Relaxed structures from a DFT study of CH3OH adsorbed on Mo(110) precovered with 2.3 (Cp) per nm²

They can include metastable forms and reference structures, such as a clean host or a free molecule. Learned potentials proposed many of the starting structures, and made any amorphous part.

A slab (C21H24Mo100O), relaxed in rev-vdW-DF2 with the first 50 atoms held:
146
Lattice="13.6343 0 0 -4.5448 12.8545 0 0 0 25" pbc="T T F"
Mo 0 0 6
Mo 2.727 0 6
Mo 5.454 0 6
Mo 8.181 0 6
Mo 10.907 0 6
Mo -0.909 2.571 6
Mo 1.818 2.571 6
Mo 4.545 2.571 6
Mo 7.272 2.571 6
Mo 9.998 2.571 6
Mo -1.818 5.142 6
Mo 0.909 5.142 6
Mo 3.636 5.142 6
Mo 6.363 5.142 6
Mo 9.089 5.142 6
Mo -2.727 7.713 6
Mo 0 7.713 6
Mo 2.727 7.713 6
Mo 5.454 7.713 6
Mo 8.181 7.713 6
Mo -3.636 10.284 6
Mo -0.909 10.284 6
Mo 1.818 10.284 6
Mo 4.545 10.284 6
Mo 7.272 10.284 6
Mo 0.909 1.286 8.226
Mo 3.636 1.286 8.226
Mo 6.363 1.286 8.226
Mo 9.089 1.286 8.226
Mo 11.816 1.286 8.226
Mo 0 3.856 8.226
Mo 2.727 3.856 8.226
Mo 5.454 3.856 8.226
Mo 8.181 3.856 8.226
Mo 10.907 3.856 8.226
Mo -0.909 6.427 8.226
Mo 1.818 6.427 8.226
Mo 4.545 6.427 8.226
Mo 7.272 6.427 8.226
Mo 9.999 6.427 8.226
Mo -1.818 8.998 8.226
Mo 0.909 8.998 8.226
Mo 3.636 8.998 8.226
Mo 6.363 8.998 8.226
Mo 9.089 8.998 8.226
Mo -2.727 11.569 8.226
Mo 0 11.569 8.226
Mo 2.727 11.569 8.226
Mo 5.454 11.569 8.226
Mo 8.181 11.569 8.226
Mo 10.919 0.003 10.433
Mo 4.545 2.595 10.443
Mo 7.272 2.555 10.438
Mo 12.702 2.565 10.441
Mo 0.898 5.122 10.436
Mo 9.093 5.159 10.447
Mo -2.719 7.716 10.446
Mo 2.725 7.705 10.406
Mo -0.934 10.277 10.418
Mo 4.538 10.268 10.447
Mo 9.987 10.277 10.449
Mo 5.459 0.005 10.501
Mo 1.814 2.554 10.46
Mo 9.983 2.577 10.476
Mo 6.386 5.129 10.453
Mo 11.814 5.142 10.457
Mo 3.622 5.157 10.453
Mo 0.02 7.707 10.46
Mo 5.471 7.696 10.461
Mo 8.181 7.731 10.474
Mo 1.8 10.296 10.465
Mo 7.268 10.289 10.479
Mo -1.803 12.829 10.455
Mo 3.653 12.849 10.479
Mo -4.536 12.852 10.466
Mo 9.091 1.27 12.549
Mo 5.433 3.893 12.523
Mo 4.594 6.41 12.535
Mo -1.783 8.978 12.53
Mo 0.889 9.042 12.547
Mo 0.914 1.277 12.598
Mo 6.344 1.25 12.605
Mo 11.833 1.287 12.564
Mo 0.008 3.88 12.62
Mo 9.983 6.394 12.62
Mo 3.664 9.02 12.582
Mo 9.128 9.053 12.642
Mo 8.231 11.594 12.556
Mo 3.651 1.403 12.68
Mo 8.15 3.799 12.683
Mo 2.687 3.899 12.688
Mo 10.874 3.876 12.668
Mo -0.866 6.411 12.662
Mo 7.312 6.435 12.703
Mo 1.853 6.472 12.674
Mo 6.328 8.974 12.707
Mo 2.782 11.504 12.714
Mo -2.661 11.632 12.651
Mo 5.501 11.6 12.717
Mo -0.006 11.481 12.753
C 2.466 0.451 14.574
C 1.173 4.152 14.647
C -0.071 5.005 14.647
C 8.769 6.116 14.631
C 4.731 9.225 14.632
C 3.506 10.108 14.646
C -1.431 11.929 14.634
C 4.789 0.774 14.686
C 9.624 3.885 14.748
C 2.32 5.091 14.738
C 7.656 5.141 14.74
C 10.043 5.305 14.654
C 0.395 6.414 14.727
H 9.442 10.266 14.746
C 3.51 1.453 14.843
C 5.902 10.132 14.758
C 4.002 11.5 14.773
C 0.04 12.157 14.805
C 8.194 3.816 14.93
C 1.828 6.441 14.913
H 1.472 0.602 15.027
C 5.438 11.486 14.955
H 5.714 1.238 15.071
H 10.273 3.099 15.149
H 6.679 5.411 15.148
H -0.228 7.222 15.125
O 9.301 9.333 15.084
H 3.29 4.804 15.155
H 8.714 7.032 15.221
H 4.711 8.305 15.227
H 2.646 9.791 15.245
H 6.858 9.803 15.179
H 3.397 12.302 15.208
H 1.168 3.25 15.267
H -0.899 4.684 15.286
H 10.862 5.655 15.293
H -2.264 8.962 15.265
H -1.864 11.162 15.283
H 3.349 2.36 15.427
H 7.667 2.993 15.406
H 2.376 7.242 15.406
H 6.007 12.269 15.453
H 0.589 11.588 15.563
C 10.444 8.956 15.874
H 10.273 7.936 16.24
H -3.08 9.637 16.732

A slab (C21H24Mo100O), relaxed in rev-vdW-DF2 with the first 50 atoms held:
146
Lattice="13.6343 0 0 -4.5448 12.8545 0 0 0 25" pbc="T T F"
Mo 0 0 6
Mo 2.727 0 6
Mo 5.454 0 6
Mo 8.181 0 6
Mo 10.907 0 6
Mo -0.909 2.571 6
Mo 1.818 2.571 6
Mo 4.545 2.571 6
Mo 7.272 2.571 6
Mo 9.998 2.571 6
Mo -1.818 5.142 6
Mo 0.909 5.142 6
Mo 3.636 5.142 6
Mo 6.363 5.142 6
Mo 9.089 5.142 6
Mo -2.727 7.713 6
Mo 0 7.713 6
Mo 2.727 7.713 6
Mo 5.454 7.713 6
Mo 8.181 7.713 6
Mo -3.636 10.284 6
Mo -0.909 10.284 6
Mo 1.818 10.284 6
Mo 4.545 10.284 6
Mo 7.272 10.284 6
Mo 0.909 1.286 8.226
Mo 3.636 1.286 8.226
Mo 6.363 1.286 8.226
Mo 9.089 1.286 8.226
Mo 11.816 1.286 8.226
Mo 0 3.856 8.226
Mo 2.727 3.856 8.226
Mo 5.454 3.856 8.226
Mo 8.181 3.856 8.226
Mo 10.907 3.856 8.226
Mo -0.909 6.427 8.226
Mo 1.818 6.427 8.226
Mo 4.545 6.427 8.226
Mo 7.272 6.427 8.226
Mo 9.999 6.427 8.226
Mo -1.818 8.998 8.226
Mo 0.909 8.998 8.226
Mo 3.636 8.998 8.226
Mo 6.363 8.998 8.226
Mo 9.089 8.998 8.226
Mo -2.727 11.569 8.226
Mo 0 11.569 8.226
Mo 2.727 11.569 8.226
Mo 5.454 11.569 8.226
Mo 8.181 11.569 8.226
Mo 0.005 0.003 10.419
Mo 5.468 0.004 10.437
Mo 1.79 2.568 10.432
Mo 9.988 2.565 10.435
Mo 0.906 5.142 10.447
Mo 3.624 5.125 10.435
Mo 9.11 5.127 10.45
Mo -1.811 5.164 10.448
Mo 0.011 7.721 10.448
Mo 5.448 7.7 10.407
Mo -0.9 10.278 10.43
Mo 1.809 10.303 10.438
Mo 4.541 10.276 10.445
Mo 7.27 10.264 10.44
Mo 4.532 2.566 10.457
Mo 7.267 2.573 10.467
Mo 12.7 2.577 10.469
Mo 6.349 5.152 10.462
Mo -2.729 7.723 10.467
Mo 2.732 7.714 10.473
Mo 8.198 7.691 10.462
Mo -3.631 10.281 10.483
Mo 3.656 12.847 10.48
Mo 6.369 12.849 10.489
Mo -1.799 12.852 10.467
Mo 0.925 1.303 12.547
Mo 11.821 1.267 12.538
Mo 7.329 6.394 12.541
Mo 3.622 9.055 12.54
Mo 3.661 1.295 12.571
Mo 6.327 1.28 12.565
Mo 2.735 3.882 12.618
Mo 8.141 3.862 12.55
Mo -0.925 6.381 12.602
Mo 6.391 9.015 12.573
Mo -2.735 11.632 12.563
Mo 2.758 11.555 12.581
Mo 9.066 1.292 12.655
Mo 10.874 3.813 12.679
Mo -0.033 3.874 12.659
Mo 5.415 3.859 12.702
Mo 1.865 6.403 12.652
Mo 10.037 6.416 12.711
Mo 4.583 6.468 12.675
Mo -1.782 9.04 12.68
Mo 0.929 9.011 12.654
Mo 9.055 8.975 12.696
Mo 5.453 11.494 12.707
Mo 0.012 11.578 12.693
Mo 8.216 11.597 12.707
C 3.9 4.149 14.646
C 2.657 5.002 14.644
C -0.814 5.271 14.638
C -2.078 6.093 14.644
C 7.421 9.224 14.626
C 6.2 10.112 14.631
C -1.601 10.925 14.62
C -1.248 3.855 14.723
C 5.046 5.088 14.733
C 3.12 6.411 14.722
C 8.592 10.129 14.74
H 8.469 0.159 14.778
C 10.434 5.133 14.756
C -0.225 9.048 14.767
C -1.633 9.461 14.815
C 0.615 10.254 14.796
C 6.695 11.505 14.762
C 10.957 3.797 14.92
C 4.555 6.439 14.905
C -0.245 11.425 14.86
C 8.13 11.487 14.938
H -2.466 11.557 14.903
O 8.86 1.05 15.011
H -0.605 3.057 15.111
H 6.015 4.795 15.148
H 2.501 7.215 15.133
H 9.459 5.412 15.165
H 0.102 8.111 15.223
H 7.397 8.31 15.23
H 5.334 9.797 15.221
H 9.533 9.8 15.184
H 1.63 10.256 15.196
H 6.103 12.308 15.208
H 3.898 3.244 15.261
H 1.828 4.68 15.28
H 0.008 5.61 15.278
H -2.093 6.992 15.264
H 10.434 2.962 15.38
H 5.102 7.237 15.405
H -0.003 12.335 15.407
H 8.695 12.267 15.446
H 6.889 1.648 15.451
H -2.339 8.978 15.498
C 7.918 1.768 15.837
H 8.181 2.833 15.79
H 7.987 1.405 16.875

A slab (C21H24Mo100O), relaxed in rev-vdW-DF2 with the first 50 atoms held:
146
Lattice="13.6343 0 0 -4.5448 12.8545 0 0 0 25" pbc="T T F"
Mo 0 0 6
Mo 2.727 0 6
Mo 5.454 0 6
Mo 8.181 0 6
Mo 10.907 0 6
Mo -0.909 2.571 6
Mo 1.818 2.571 6
Mo 4.545 2.571 6
Mo 7.272 2.571 6
Mo 9.998 2.571 6
Mo -1.818 5.142 6
Mo 0.909 5.142 6
Mo 3.636 5.142 6
Mo 6.363 5.142 6
Mo 9.089 5.142 6
Mo -2.727 7.713 6
Mo 0 7.713 6
Mo 2.727 7.713 6
Mo 5.454 7.713 6
Mo 8.181 7.713 6
Mo -3.636 10.284 6
Mo -0.909 10.284 6
Mo 1.818 10.284 6
Mo 4.545 10.284 6
Mo 7.272 10.284 6
Mo 0.909 1.286 8.226
Mo 3.636 1.286 8.226
Mo 6.363 1.286 8.226
Mo 9.089 1.286 8.226
Mo 11.816 1.286 8.226
Mo 0 3.856 8.226
Mo 2.727 3.856 8.226
Mo 5.454 3.856 8.226
Mo 8.181 3.856 8.226
Mo 10.907 3.856 8.226
Mo -0.909 6.427 8.226
Mo 1.818 6.427 8.226
Mo 4.545 6.427 8.226
Mo 7.272 6.427 8.226
Mo 9.999 6.427 8.226
Mo -1.818 8.998 8.226
Mo 0.909 8.998 8.226
Mo 3.636 8.998 8.226
Mo 6.363 8.998 8.226
Mo 9.089 8.998 8.226
Mo -2.727 11.569 8.226
Mo 0 11.569 8.226
Mo 2.727 11.569 8.226
Mo 5.454 11.569 8.226
Mo 8.181 11.569 8.226
Mo 10.911 0.025 10.442
Mo -0.881 2.573 10.428
Mo 4.537 2.563 10.405
Mo 6.355 5.122 10.443
Mo 0.901 5.158 10.422
Mo 0.017 7.707 10.447
Mo 8.187 7.717 10.432
Mo -0.922 10.281 10.445
Mo 4.53 10.28 10.435
Mo 9.966 10.28 10.445
Mo -1.825 12.836 10.435
Mo 5.443 0.015 10.466
Mo 1.816 2.573 10.478
Mo 7.284 2.555 10.467
Mo 9.997 2.589 10.47
Mo -1.808 5.12 10.457
Mo 3.624 5.156 10.457
Mo 9.07 5.155 10.46
Mo -2.726 7.712 10.466
Mo 2.741 7.719 10.457
Mo 5.473 7.705 10.475
Mo 1.797 10.295 10.471
Mo 7.258 10.284 10.484
Mo 3.654 12.846 10.455
Mo 9.088 12.85 10.452
Mo 6.41 1.263 12.54
Mo 2.733 3.865 12.524
Mo 10.875 3.889 12.546
Mo 10.029 6.424 12.541
Mo -1.781 8.996 12.542
Mo 6.351 8.998 12.535
Mo 11.811 1.27 12.601
Mo 5.473 3.893 12.587
Mo 0.878 9.03 12.577
Mo 3.626 8.997 12.566
Mo 9.092 9.009 12.643
Mo -2.711 11.598 12.622
Mo 2.695 11.565 12.555
Mo 0.945 1.264 12.651
Mo 3.661 1.317 12.679
Mo 9.134 1.299 12.714
Mo 0.006 3.875 12.708
Mo 8.143 3.853 12.719
Mo -0.902 6.441 12.675
Mo 1.818 6.445 12.705
Mo 4.566 6.4 12.681
Mo 7.301 6.455 12.695
Mo 5.413 11.547 12.706
Mo -0.046 11.562 12.723
Mo 8.133 11.608 12.658
C 11.93 0.146 14.643
C 10.71 1.03 14.645
C 6.536 4.143 14.644
C 1.625 4.546 14.631
C 5.305 5.016 14.638
C 2.188 1.203 14.726
C 5.788 6.412 14.747
H 9.743 10.103 14.709
C -1.522 11.82 14.662
C -2.784 12.637 14.672
C -0.397 12.785 14.745
C 9.542 0.121 14.751
C 7.696 5.064 14.756
C -0.557 5.325 14.789
C 1.725 6.003 14.841
C 0.345 6.488 14.785
C 6.891 11.604 14.753
C 3.622 1.27 14.911
H 2.469 3.898 14.921
C 0.24 4.102 14.861
C 7.221 6.418 14.933
C 5.459 11.619 14.942
O 9.326 9.25 15.016
H 8.58 0.44 15.164
H 1.543 1.974 15.152
H 8.658 4.75 15.173
H -1.563 5.372 15.212
H 5.174 7.222 15.154
H 0.06 7.445 15.224
H 7.489 10.789 15.171
H 0.576 12.514 15.165
H 12.778 0.459 15.26
H 10.737 1.941 15.253
H 6.518 3.234 15.256
H 4.455 4.704 15.252
H -1.479 10.915 15.274
H -3.593 12.322 15.341
H 4.151 2.079 15.414
H 7.769 7.226 15.412
H -2.355 8.548 15.367
H 4.888 10.829 15.426
H -0.046 3.26 15.496
H 2.478 6.463 15.485
C 10.276 8.534 15.831
H 9.944 7.489 15.884
H 10.307 8.975 16.839

A slab (C21H24Mo100O), relaxed in rev-vdW-DF2 with the first 50 atoms held:
146
Lattice="13.6343 0 0 -4.5448 12.8545 0 0 0 25" pbc="T T F"
Mo 0 0 6
Mo 2.727 0 6
Mo 5.454 0 6
Mo 8.181 0 6
Mo 10.907 0 6
Mo -0.909 2.571 6
Mo 1.818 2.571 6
Mo 4.545 2.571 6
Mo 7.272 2.571 6
Mo 9.998 2.571 6
Mo -1.818 5.142 6
Mo 0.909 5.142 6
Mo 3.636 5.142 6
Mo 6.363 5.142 6
Mo 9.089 5.142 6
Mo -2.727 7.713 6
Mo 0 7.713 6
Mo 2.727 7.713 6
Mo 5.454 7.713 6
Mo 8.181 7.713 6
Mo -3.636 10.284 6
Mo -0.909 10.284 6
Mo 1.818 10.284 6
Mo 4.545 10.284 6
Mo 7.272 10.284 6
Mo 0.909 1.286 8.226
Mo 3.636 1.286 8.226
Mo 6.363 1.286 8.226
Mo 9.089 1.286 8.226
Mo 11.816 1.286 8.226
Mo 0 3.856 8.226
Mo 2.727 3.856 8.226
Mo 5.454 3.856 8.226
Mo 8.181 3.856 8.226
Mo 10.907 3.856 8.226
Mo -0.909 6.427 8.226
Mo 1.818 6.427 8.226
Mo 4.545 6.427 8.226
Mo 7.272 6.427 8.226
Mo 9.999 6.427 8.226
Mo -1.818 8.998 8.226
Mo 0.909 8.998 8.226
Mo 3.636 8.998 8.226
Mo 6.363 8.998 8.226
Mo 9.089 8.998 8.226
Mo -2.727 11.569 8.226
Mo 0 11.569 8.226
Mo 2.727 11.569 8.226
Mo 5.454 11.569 8.226
Mo 8.181 11.569 8.226
Mo 10.917 0.017 10.443
Mo -0.903 2.578 10.406
Mo 4.519 2.569 10.424
Mo 6.359 5.114 10.442
Mo 0.915 5.161 10.435
Mo 0.011 7.718 10.439
Mo 2.755 7.719 10.433
Mo 8.192 7.713 10.434
Mo 4.537 10.276 10.433
Mo -1.806 12.839 10.418
Mo 5.45 0.023 10.458
Mo 1.821 2.571 10.478
Mo 7.276 2.552 10.471
Mo 9.989 2.585 10.466
Mo -1.806 5.129 10.461
Mo 3.639 5.144 10.454
Mo 9.069 5.152 10.458
Mo -2.723 7.71 10.471
Mo 5.481 7.701 10.478
Mo -0.931 10.293 10.454
Mo 1.804 10.291 10.464
Mo 7.267 10.279 10.48
Mo 9.981 10.283 10.471
Mo -4.527 12.84 10.458
Mo 3.655 12.841 10.457
Mo 6.397 1.249 12.542
Mo 0.9 1.276 12.521
Mo 10.861 3.877 12.544
Mo 10.029 6.412 12.54
Mo 6.361 8.993 12.536
Mo 11.798 1.245 12.593
Mo 5.455 3.868 12.594
Mo 1.811 6.414 12.608
Mo -1.761 8.967 12.55
Mo 0.895 9.002 12.571
Mo 3.634 8.975 12.56
Mo 2.701 11.55 12.559
Mo 3.636 1.276 12.703
Mo 9.13 1.29 12.715
Mo -0.029 3.827 12.679
Mo 8.136 3.846 12.717
Mo 2.687 3.883 12.652
Mo -0.861 6.435 12.709
Mo 4.583 6.412 12.658
Mo 7.293 6.438 12.708
Mo 9.105 8.992 12.657
Mo 5.412 11.529 12.696
Mo -2.725 11.563 12.747
Mo 0.003 11.556 12.683
Mo 8.148 11.614 12.678
C 11.952 0.075 14.632
C 2.024 0.562 14.575
C 10.746 0.988 14.643
C 1.893 5.36 14.649
C 0.644 6.197 14.645
C 1.446 3.948 14.731
C 6.582 4.082 14.654
C 5.33 4.91 14.659
C -0.493 5.251 14.746
C 6.881 11.545 14.745
C 9.56 0.102 14.751
C 3.39 1.079 14.834
C 7.714 5.038 14.762
C 5.764 6.322 14.753
H 9.749 10.107 14.766
C -1.143 11.544 14.774
C -0.298 12.752 14.773
H 1.159 1.179 14.881
C 0.012 3.905 14.916
C 7.194 6.378 14.942
C 5.449 11.591 14.934
C -2.563 11.953 14.872
O 9.316 9.23 14.979
H 5.123 7.118 15.147
H 8.605 0.441 15.165
H 2.078 3.169 15.16
H 6.595 3.16 15.242
H 8.685 4.754 15.177
H -1.464 5.536 15.163
H 0.637 7.118 15.233
H -0.795 10.619 15.24
H 7.463 10.721 15.168
H 0.703 12.754 15.208
H 12.807 0.362 15.253
H 10.79 1.891 15.263
H 4.488 4.564 15.264
H 2.722 5.693 15.28
H -0.529 3.103 15.417
H 7.714 7.2 15.429
H -2.394 8.517 15.441
H 4.86 10.812 15.414
H 3.617 1.913 15.503
H -3.169 11.611 15.723
H 9.878 7.423 15.793
C 10.205 8.472 15.824
H 10.151 8.856 16.855
